Relaxed structures from a DFT study of the etch step (*O)SiF3 + HCl(g) → *OH + SiClF3(g) (HCl breaking the last Si-O back bond; once the site has reacted with 1 HF) on α-quartz SiO2(0001) with 9.7 geminal silanols per nm²

They can include metastable forms and reference structures, such as a clean host or a free molecule. Learned potentials proposed many of the starting structures, and made any amorphous part.

A slab (ClF3H28O82Si35), relaxed in r2SCAN+rVV10 with the first 56 atoms held:
149
Lattice="12.8783 0 0 -6.4392 11.153 0 0 0 25" pbc="T T F"
O 4.898 0.035 6
H 0.004 0.703 6.009
O 0.299 1.628 6
H 8.283 2.296 6.009
O 8.578 3.221 6
H 3.683 3.89 6.009
O 3.978 4.815 6
H -0.916 5.483 6.009
O -0.621 6.408 6
H 7.363 7.076 6.009
O 7.658 8.001 6
H 2.764 8.669 6.009
O 3.058 9.595 6
H -1.836 10.263 6.009
H 6.634 0.006 6.192
H 2.035 1.599 6.192
H 10.314 3.192 6.192
H 5.714 4.786 6.192
H 1.115 6.379 6.192
H -3.484 7.972 6.192
H 4.794 9.565 6.192
O 7.541 0.274 6.441
O 2.942 1.867 6.441
O -1.658 3.46 6.441
O 6.621 5.053 6.441
O 2.022 6.647 6.441
O -2.578 8.24 6.441
O 5.701 9.833 6.441
Si 4.106 0.968 7.098
Si -0.493 2.562 7.098
Si 7.786 4.155 7.098
Si 3.187 5.748 7.098
Si -1.413 7.341 7.098
Si 6.866 8.935 7.098
Si 2.267 10.528 7.098
O 9.677 0.513 7.697
O 5.077 2.107 7.697
O 0.478 3.7 7.697
O 8.757 5.293 7.697
O 4.157 6.887 7.697
O -0.442 8.48 7.697
O -5.042 10.073 7.697
O -0.869 1.538 8.291
O 7.41 3.131 8.291
O 2.81 4.724 8.291
O -1.789 6.317 8.291
O 6.49 7.911 8.291
O 1.891 9.504 8.291
O -2.709 11.097 8.291
Si 10.744 0.739 8.89
Si 6.144 2.333 8.89
Si 1.545 3.926 8.89
Si -3.054 5.519 8.89
Si 5.225 7.113 8.89
Si 0.625 8.706 8.89
Si -3.974 10.299 8.89
O 6.625 0.913 9.48
O 2.057 2.531 9.526
O 10.314 4.101 9.474
O 5.69 5.693 9.49
O 1.095 7.302 9.53
O -3.486 8.885 9.478
O 4.8 10.47 9.46
O 10.029 1.562 10.074
O 5.479 3.161 10.106
O 0.851 4.771 10.082
O 9.145 6.379 10.097
O 4.496 7.932 10.068
O -0.071 9.549 10.085
O -4.642 11.144 10.092
Si 4.438 9.432 10.642
Si 1.754 1.475 10.716
Si 9.972 3.059 10.66
Si 5.418 4.658 10.701
Si 0.833 6.248 10.73
Si -3.735 7.879 10.718
Si -0.123 11.041 10.688
O 2.959 9.702 11.224
O 4.858 0.133 11.338
O 0.265 1.703 11.306
O 8.502 3.313 11.258
O 3.958 4.818 11.369
O 7.738 8.209 11.448
O -0.594 6.456 11.454
O -1.813 3.242 11.832
O 6.544 4.929 11.829
O -2.561 8.107 11.8
O 5.508 9.604 11.824
O 7.412 0.111 11.858
O 2.834 1.656 11.919
O 1.979 6.435 11.859
Si -0.48 2.59 12.431
Si 7.856 4.218 12.435
Si 2.324 10.591 12.415
Si 4.156 0.959 12.535
Si 3.256 5.708 12.522
Si 6.855 9.048 12.509
Si -1.332 7.391 12.552
O 9.815 0.554 12.907
O 0.526 3.744 12.926
O 8.949 5.276 12.962
O -5.213 10.378 13.021
O 4.317 6.772 13.077
O -0.292 8.488 13.131
O 5.176 2.038 13.164
H -5.831 11.021 13.399
O -0.811 1.646 13.715
O 7.441 3.293 13.681
O 2.004 9.664 13.697
O 2.783 4.786 13.778
O -1.851 6.57 13.836
O 6.461 8.131 13.767
O -2.654 11.106 13.75
Si 10.757 0.796 14.211
Si 1.426 4.051 14.227
Si 6.258 2.41 14.321
Si -3.013 5.529 14.289
Si 5.277 7.189 14.32
Si 0.79 8.791 14.299
F -3.719 8.781 14.457
O -2.096 4.268 14.774
Si -3.457 10.277 14.837
O 4.996 10.639 14.828
O 1.51 7.5 14.947
O 7.045 1.175 14.998
H 1.193 1.968 15.045
O 1.87 2.653 14.97
O 6.084 5.972 15.006
H 10.366 3.451 15.113
H 1.055 6.651 15.14
H 4.581 9.799 15.102
H 6.724 0.267 15.191
H -0.385 4.828 15.221
O 0.579 5.015 15.23
H 5.725 5.094 15.245
H 8.954 1.563 15.282
O 9.917 1.718 15.263
H 3.395 7.826 15.334
O 5.543 3.383 15.417
H 7.992 6.149 15.352
O 4.344 8.046 15.354
O 0.114 9.762 15.427
O 8.944 6.033 15.504
F -4.689 11.019 15.479
H -0.75 9.574 15.814
H 5.009 3 16.134
F -2.473 10.126 16.082
H 2.749 2.436 16.392
Cl 3.503 2.179 17.447

A slab (ClF3H28O82Si35), relaxed in r2SCAN+rVV10 with the first 56 atoms held:
149
Lattice="12.8783 0 0 -6.4392 11.153 0 0 0 25" pbc="T T F"
O 4.898 0.035 6
H 0.004 0.703 6.009
O 0.299 1.628 6
H 8.283 2.296 6.009
O 8.578 3.221 6
H 3.683 3.89 6.009
O 3.978 4.815 6
H -0.916 5.483 6.009
O -0.621 6.408 6
H 7.363 7.076 6.009
O 7.658 8.001 6
H 2.764 8.669 6.009
O 3.058 9.595 6
H -1.836 10.263 6.009
H 6.634 0.006 6.192
H 2.035 1.599 6.192
H 10.314 3.192 6.192
H 5.714 4.786 6.192
H 1.115 6.379 6.192
H -3.484 7.972 6.192
H 4.794 9.565 6.192
O 7.541 0.274 6.441
O 2.942 1.867 6.441
O -1.658 3.46 6.441
O 6.621 5.053 6.441
O 2.022 6.647 6.441
O -2.578 8.24 6.441
O 5.701 9.833 6.441
Si 4.106 0.968 7.098
Si -0.493 2.562 7.098
Si 7.786 4.155 7.098
Si 3.187 5.748 7.098
Si -1.413 7.341 7.098
Si 6.866 8.935 7.098
Si 2.267 10.528 7.098
O 9.677 0.513 7.697
O 5.077 2.107 7.697
O 0.478 3.7 7.697
O 8.757 5.293 7.697
O 4.157 6.887 7.697
O -0.442 8.48 7.697
O -5.042 10.073 7.697
O -0.869 1.538 8.291
O 7.41 3.131 8.291
O 2.81 4.724 8.291
O -1.789 6.317 8.291
O 6.49 7.911 8.291
O 1.891 9.504 8.291
O -2.709 11.097 8.291
Si 10.744 0.739 8.89
Si 6.144 2.333 8.89
Si 1.545 3.926 8.89
Si -3.054 5.519 8.89
Si 5.225 7.113 8.89
Si 0.625 8.706 8.89
Si -3.974 10.299 8.89
O 6.635 0.912 9.474
O 2.046 2.516 9.496
O 10.3 4.11 9.505
O 5.703 5.694 9.48
O 1.081 7.286 9.5
O -3.494 8.885 9.483
O 4.793 10.47 9.468
O 10.052 1.571 10.085
O 5.479 3.161 10.104
O 0.859 4.758 10.093
O 9.134 6.383 10.092
O 4.526 7.939 10.086
O -0.066 9.538 10.086
O -4.65 11.135 10.095
Si 1.744 1.476 10.694
Si 10.002 3.06 10.701
Si 5.433 4.661 10.693
Si 0.827 6.246 10.713
Si -3.732 7.875 10.72
Si 4.463 9.439 10.666
Si -0.124 11.033 10.675
O 4.839 0.111 11.279
O 0.269 1.688 11.312
O 8.54 3.277 11.342
O 3.971 4.846 11.348
O 2.993 9.686 11.276
O -0.597 6.436 11.444
O 7.757 8.21 11.486
O -1.752 3.26 11.845
O 6.567 4.919 11.814
O 1.982 6.475 11.818
O -2.55 8.096 11.791
O 5.568 9.648 11.824
O 7.402 0.086 11.853
O 2.837 1.671 11.876
Si 2.309 10.579 12.44
Si 4.137 0.93 12.479
Si -0.442 2.57 12.469
Si 7.852 4.205 12.479
Si 3.264 5.761 12.477
Si -1.327 7.374 12.544
Si 6.861 9.025 12.546
O 9.775 0.563 12.932
O 0.618 3.655 13.004
O 8.944 5.265 13.006
O 4.321 6.845 13.009
O 5.185 1.98 13.099
O -0.288 8.477 13.105
O -5.188 10.348 13.147
H -5.81 11.047 13.422
O -0.819 1.591 13.707
O 7.374 3.328 13.742
O 1.972 9.666 13.73
O -2.72 11.064 13.657
O 2.811 4.877 13.752
O -1.836 6.556 13.833
O 6.438 8.128 13.801
Si 10.741 0.782 14.223
Si 6.179 2.405 14.309
Si 1.551 4.017 14.276
Si -2.986 5.513 14.311
Si 5.236 7.178 14.31
F -3.813 8.699 14.338
Si 0.745 8.794 14.311
Si -3.678 10.243 14.636
O -2.063 4.252 14.78
O 4.947 10.603 14.829
O 6.997 1.204 15.015
O 2.275 2.738 14.977
O 6.019 5.927 14.959
O 1.466 7.503 14.967
H 10.4 3.436 15.126
H 4.51 9.781 15.117
H 6.664 0.309 15.229
H -0.319 4.724 15.235
H 5.62 5.068 15.196
H 1.029 6.653 15.177
H 8.958 1.589 15.3
O 9.923 1.721 15.281
O 5.293 3.316 15.339
O 0.644 4.901 15.304
H 3.344 7.787 15.331
H 4.349 3.103 15.4
H 8.042 6.152 15.386
O 4.294 8.003 15.358
O 0.01 9.75 15.412
O 8.987 6.013 15.543
F -4.785 11.034 15.451
H 1.849 2.242 15.685
H -0.913 9.599 15.663
F -2.658 10.074 15.91
H 3.503 0.324 17.313
Cl 3.37 1.477 17.871

A slab (ClF3H28O82Si35), relaxed in r2SCAN+rVV10 with the first 56 atoms held:
149
Lattice="12.8783 0 0 -6.4392 11.153 0 0 0 25" pbc="T T F"
O 4.898 0.035 6
H 0.004 0.703 6.009
O 0.299 1.628 6
H 8.283 2.296 6.009
O 8.578 3.221 6
H 3.683 3.89 6.009
O 3.978 4.815 6
H -0.916 5.483 6.009
O -0.621 6.408 6
H 7.363 7.076 6.009
O 7.658 8.001 6
H 2.764 8.669 6.009
O 3.058 9.595 6
H -1.836 10.263 6.009
H 6.634 0.006 6.192
H 2.035 1.599 6.192
H 10.314 3.192 6.192
H 5.714 4.786 6.192
H 1.115 6.379 6.192
H -3.484 7.972 6.192
H 4.794 9.565 6.192
O 7.541 0.274 6.441
O 2.942 1.867 6.441
O -1.658 3.46 6.441
O 6.621 5.053 6.441
O 2.022 6.647 6.441
O -2.578 8.24 6.441
O 5.701 9.833 6.441
Si 4.106 0.968 7.098
Si -0.493 2.562 7.098
Si 7.786 4.155 7.098
Si 3.187 5.748 7.098
Si -1.413 7.341 7.098
Si 6.866 8.935 7.098
Si 2.267 10.528 7.098
O 9.677 0.513 7.697
O 5.077 2.107 7.697
O 0.478 3.7 7.697
O 8.757 5.293 7.697
O 4.157 6.887 7.697
O -0.442 8.48 7.697
O -5.042 10.073 7.697
O -0.869 1.538 8.291
O 7.41 3.131 8.291
O 2.81 4.724 8.291
O -1.789 6.317 8.291
O 6.49 7.911 8.291
O 1.891 9.504 8.291
O -2.709 11.097 8.291
Si 10.744 0.739 8.89
Si 6.144 2.333 8.89
Si 1.545 3.926 8.89
Si -3.054 5.519 8.89
Si 5.225 7.113 8.89
Si 0.625 8.706 8.89
Si -3.974 10.299 8.89
O 6.623 0.913 9.481
O 2.057 2.531 9.526
O 10.314 4.101 9.473
O 5.692 5.695 9.492
O 1.095 7.302 9.529
O -3.484 8.886 9.478
O 4.801 10.471 9.461
O 10.029 1.562 10.074
O 5.478 3.163 10.104
O 0.851 4.771 10.082
O 9.145 6.379 10.097
O 4.493 7.932 10.066
O -0.072 9.548 10.085
O -4.643 11.145 10.091
Si 4.436 9.431 10.642
Si 1.752 1.475 10.716
Si 9.973 3.06 10.66
Si 5.418 4.659 10.701
Si 0.832 6.249 10.729
Si -3.738 7.879 10.717
Si -0.125 11.04 10.689
O 2.956 9.704 11.22
O 4.856 0.13 11.341
O 0.262 1.703 11.303
O 8.503 3.313 11.258
O 3.957 4.821 11.368
O 7.733 8.209 11.44
O -0.595 6.459 11.452
O -1.813 3.244 11.832
O 6.542 4.926 11.832
O -2.566 8.105 11.803
O 5.501 9.599 11.828
O 7.409 0.112 11.86
O 2.832 1.656 11.92
O 1.978 6.438 11.859
Si -0.48 2.59 12.43
Si 7.857 4.217 12.436
Si 2.322 10.59 12.414
Si 4.157 0.964 12.534
Si 3.256 5.711 12.521
Si 6.855 9.048 12.506
Si -1.334 7.391 12.551
O 9.813 0.553 12.909
O 0.529 3.741 12.925
O 8.949 5.276 12.961
O -5.212 10.377 13.011
O 4.319 6.774 13.076
O -0.294 8.489 13.131
O 5.18 2.047 13.151
H -5.826 11.011 13.411
O -0.812 1.647 13.714
O 7.446 3.293 13.684
O 2.003 9.66 13.694
O 2.783 4.791 13.778
O -1.849 6.568 13.835
O 6.469 8.128 13.766
O -2.646 11.122 13.761
Si 10.759 0.794 14.21
Si 1.428 4.05 14.226
Si 6.257 2.412 14.317
Si -3.013 5.529 14.289
Si 5.282 7.189 14.317
Si 0.791 8.785 14.297
F -3.692 8.802 14.494
O -2.097 4.267 14.774
O 5.001 10.637 14.825
O 1.51 7.491 14.941
Si -3.436 10.301 14.863
O 7.037 1.172 14.992
H 1.213 1.963 15.042
O 1.881 2.656 14.968
O 6.086 5.97 15.003
H 10.366 3.451 15.114
H 1.054 6.643 15.134
H 4.588 9.797 15.1
H 6.712 0.268 15.189
H -0.386 4.823 15.219
O 0.578 5.01 15.23
H 5.725 5.093 15.242
H 8.956 1.56 15.283
O 9.919 1.713 15.266
H 7.992 6.148 15.35
H 3.403 7.826 15.336
O 5.539 3.382 15.413
O 4.351 8.048 15.353
O 0.121 9.756 15.429
O 8.945 6.035 15.502
F -4.686 11.037 15.476
H -0.718 9.544 15.853
H 5.009 3.001 16.133
F -2.461 10.18 16.115
H 2.744 2.465 16.412
Cl 3.494 2.226 17.473

A slab (ClF3H28O82Si35), relaxed in r2SCAN+rVV10 with the first 56 atoms held:
149
Lattice="12.8783 0 0 -6.4392 11.153 0 0 0 25" pbc="T T F"
O 4.898 0.035 6
H 0.004 0.703 6.009
O 0.299 1.628 6
H 8.283 2.296 6.009
O 8.578 3.221 6
H 3.683 3.89 6.009
O 3.978 4.815 6
H -0.916 5.483 6.009
O -0.621 6.408 6
H 7.363 7.076 6.009
O 7.658 8.001 6
H 2.764 8.669 6.009
O 3.058 9.595 6
H -1.836 10.263 6.009
H 6.634 0.006 6.192
H 2.035 1.599 6.192
H 10.314 3.192 6.192
H 5.714 4.786 6.192
H 1.115 6.379 6.192
H -3.484 7.972 6.192
H 4.794 9.565 6.192
O 7.541 0.274 6.441
O 2.942 1.867 6.441
O -1.658 3.46 6.441
O 6.621 5.053 6.441
O 2.022 6.647 6.441
O -2.578 8.24 6.441
O 5.701 9.833 6.441
Si 4.106 0.968 7.098
Si -0.493 2.562 7.098
Si 7.786 4.155 7.098
Si 3.187 5.748 7.098
Si -1.413 7.341 7.098
Si 6.866 8.935 7.098
Si 2.267 10.528 7.098
O 9.677 0.513 7.697
O 5.077 2.107 7.697
O 0.478 3.7 7.697
O 8.757 5.293 7.697
O 4.157 6.887 7.697
O -0.442 8.48 7.697
O -5.042 10.073 7.697
O -0.869 1.538 8.291
O 7.41 3.131 8.291
O 2.81 4.724 8.291
O -1.789 6.317 8.291
O 6.49 7.911 8.291
O 1.891 9.504 8.291
O -2.709 11.097 8.291
Si 10.744 0.739 8.89
Si 6.144 2.333 8.89
Si 1.545 3.926 8.89
Si -3.054 5.519 8.89
Si 5.225 7.113 8.89
Si 0.625 8.706 8.89
Si -3.974 10.299 8.89
O 6.633 0.912 9.475
O 2.047 2.517 9.499
O 10.3 4.109 9.504
O 5.703 5.694 9.48
O 1.082 7.287 9.502
O -3.492 8.885 9.482
O 4.794 10.47 9.467
O 10.051 1.57 10.085
O 5.479 3.161 10.104
O 0.858 4.758 10.092
O 9.135 6.383 10.092
O 4.524 7.938 10.085
O -0.067 9.537 10.086
O -4.65 11.135 10.095
Si 1.744 1.476 10.696
Si 10.001 3.06 10.699
Si 5.432 4.661 10.693
Si 0.827 6.247 10.713
Si -3.732 7.876 10.72
Si 4.462 9.439 10.664
Si -0.125 11.033 10.676
O 4.839 0.109 11.283
O 0.268 1.688 11.312
O 8.537 3.278 11.338
O 3.969 4.846 11.347
O 2.99 9.688 11.271
O -0.598 6.437 11.444
O 7.756 8.214 11.484
O -1.755 3.259 11.845
O 6.565 4.919 11.816
O 1.981 6.474 11.821
O -2.552 8.096 11.793
O 5.563 9.645 11.824
O 7.401 0.087 11.855
O 2.836 1.668 11.88
Si 2.309 10.579 12.438
Si 4.138 0.93 12.482
Si -0.445 2.57 12.468
Si 7.852 4.205 12.477
Si 3.264 5.759 12.478
Si -1.328 7.375 12.544
Si 6.861 9.029 12.544
O 9.777 0.561 12.93
O 0.613 3.658 13.001
O 8.943 5.266 13.002
O 4.321 6.842 13.012
O 5.185 1.982 13.1
O -0.29 8.477 13.107
O -5.19 10.352 13.141
H -5.811 11.048 13.423
O -0.819 1.594 13.708
O 7.378 3.327 13.741
O 1.976 9.663 13.726
O -2.715 11.068 13.666
O 2.811 4.872 13.752
O -1.837 6.556 13.834
O 6.44 8.129 13.798
Si 10.741 0.782 14.222
Si 6.183 2.405 14.308
Si 1.549 4.016 14.273
Si -2.988 5.513 14.309
Si 5.239 7.179 14.308
F -3.81 8.703 14.34
Si 0.749 8.791 14.309
Si -3.662 10.243 14.648
O -2.066 4.252 14.78
O 4.949 10.604 14.83
O 6.999 1.203 15.012
O 2.266 2.733 14.974
O 6.023 5.929 14.96
O 1.47 7.499 14.964
H 10.396 3.436 15.125
H 4.515 9.779 15.114
H 6.667 0.307 15.225
H -0.319 4.727 15.232
H 5.625 5.068 15.194
H 1.032 6.648 15.171
H 8.956 1.586 15.297
O 9.922 1.718 15.28
O 5.304 3.321 15.34
O 0.643 4.902 15.301
H 3.349 7.789 15.33
H 4.366 3.094 15.429
H 8.037 6.147 15.382
O 4.299 8.005 15.357
O 0.021 9.748 15.414
O 8.983 6.013 15.539
F -4.774 11.032 15.456
H 1.822 2.219 15.655
H -0.897 9.591 15.676
F -2.644 10.066 15.919
H 3.565 0.326 17.323
Cl 3.478 1.497 17.85

A slab (H28O82Si34), relaxed in r2SCAN+rVV10 with the first 56 atoms held:
144
Lattice="12.8783 0 0 -6.4392 11.153 0 0 0 25" pbc="T T F"
O 4.898 0.035 6
H 0.004 0.703 6.009
O 0.299 1.628 6
H 8.283 2.296 6.009
O 8.578 3.221 6
H 3.683 3.89 6.009
O 3.978 4.815 6
H -0.916 5.483 6.009
O -0.621 6.408 6
H 7.363 7.076 6.009
O 7.658 8.001 6
H 2.764 8.669 6.009
O 3.058 9.595 6
H -1.836 10.263 6.009
H 6.634 0.006 6.192
H 2.035 1.599 6.192
H 10.314 3.192 6.192
H 5.714 4.786 6.192
H 1.115 6.379 6.192
H -3.484 7.972 6.192
H 4.794 9.565 6.192
O 7.541 0.274 6.441
O 2.942 1.867 6.441
O -1.658 3.46 6.441
O 6.621 5.053 6.441
O 2.022 6.647 6.441
O -2.578 8.24 6.441
O 5.701 9.833 6.441
Si 4.106 0.968 7.098
Si -0.493 2.562 7.098
Si 7.786 4.155 7.098
Si 3.187 5.748 7.098
Si -1.413 7.341 7.098
Si 6.866 8.935 7.098
Si 2.267 10.528 7.098
O 9.677 0.513 7.697
O 5.077 2.107 7.697
O 0.478 3.7 7.697
O 8.757 5.293 7.697
O 4.157 6.887 7.697
O -0.442 8.48 7.697
O -5.042 10.073 7.697
O -0.869 1.538 8.291
O 7.41 3.131 8.291
O 2.81 4.724 8.291
O -1.789 6.317 8.291
O 6.49 7.911 8.291
O 1.891 9.504 8.291
O -2.709 11.097 8.291
Si 10.744 0.739 8.89
Si 6.144 2.333 8.89
Si 1.545 3.926 8.89
Si -3.054 5.519 8.89
Si 5.225 7.113 8.89
Si 0.625 8.706 8.89
Si -3.974 10.299 8.89
O 6.656 0.913 9.453
O 2.054 2.529 9.533
O 10.292 4.106 9.498
O 5.692 5.692 9.486
O 1.088 7.288 9.498
O -3.496 8.88 9.47
O 4.783 10.471 9.48
O 10.051 1.574 10.085
O 5.476 3.158 10.107
O 0.847 4.758 10.082
O 9.132 6.378 10.092
O 4.515 7.939 10.08
O -0.055 9.543 10.086
O -4.648 11.138 10.095
Si 1.759 1.47 10.725
Si 10.001 3.064 10.699
Si 5.422 4.658 10.697
Si 0.808 6.244 10.699
Si -3.756 7.875 10.706
Si 4.455 9.435 10.675
Si -0.101 11.045 10.661
O 4.863 0.136 11.251
O 0.284 1.701 11.343
O 2.986 9.679 11.299
O 8.544 3.281 11.357
O 3.962 4.845 11.365
O -0.643 6.427 11.382
O 7.723 8.201 11.449
O 7.426 0.123 11.836
O -1.748 3.28 11.835
O 6.556 4.915 11.819
O 1.947 6.459 11.827
O -2.591 8.111 11.797
O 5.547 9.63 11.84
O 2.85 1.62 11.919
Si 2.319 10.605 12.446
Si 4.17 0.886 12.504
Si -0.435 2.607 12.471
Si 7.849 4.217 12.482
Si 3.247 5.772 12.48
Si -1.332 7.388 12.485
Si 6.869 9.032 12.538
O 9.813 0.568 12.934
O 0.608 3.723 12.987
O 8.927 5.295 12.999
O 4.296 6.869 13.004
O -0.233 8.466 12.964
O 5.216 1.946 13.124
O -5.13 10.28 13.13
H -3.464 10.535 13.596
H -5.659 10.824 13.733
O -2.601 10.986 13.702
O -0.838 1.711 13.759
O 7.373 3.359 13.763
O 2.798 4.915 13.782
O -1.824 6.605 13.804
O 6.455 8.114 13.792
O 1.927 9.741 13.756
Si 10.75 0.845 14.235
Si 6.178 2.434 14.329
Si 1.494 4.109 14.282
Si -3.028 5.631 14.299
Si 5.215 7.215 14.298
Si 0.636 8.901 14.257
H -1.201 10.064 14.752
O -2.171 4.371 14.876
O 5.004 10.695 14.87
O 5.955 5.964 14.997
O 6.994 1.269 15.101
O 2.161 2.833 15.057
H 10.296 3.527 15.147
O 1.314 7.701 15.103
H 4.576 9.852 15.112
H -0.388 4.84 15.214
H 5.555 5.097 15.2
O -0.335 9.869 15.156
H 6.635 0.371 15.26
H 8.925 1.599 15.299
O 9.886 1.762 15.275
H 4.297 3.162 15.306
O 5.248 3.348 15.324
O 0.573 5.026 15.267
H 7.981 6.291 15.329
H 0.893 6.834 15.259
H 3.33 7.919 15.302
O 4.286 8.098 15.315
O 8.943 6.343 15.422
H 1.617 2.341 15.677
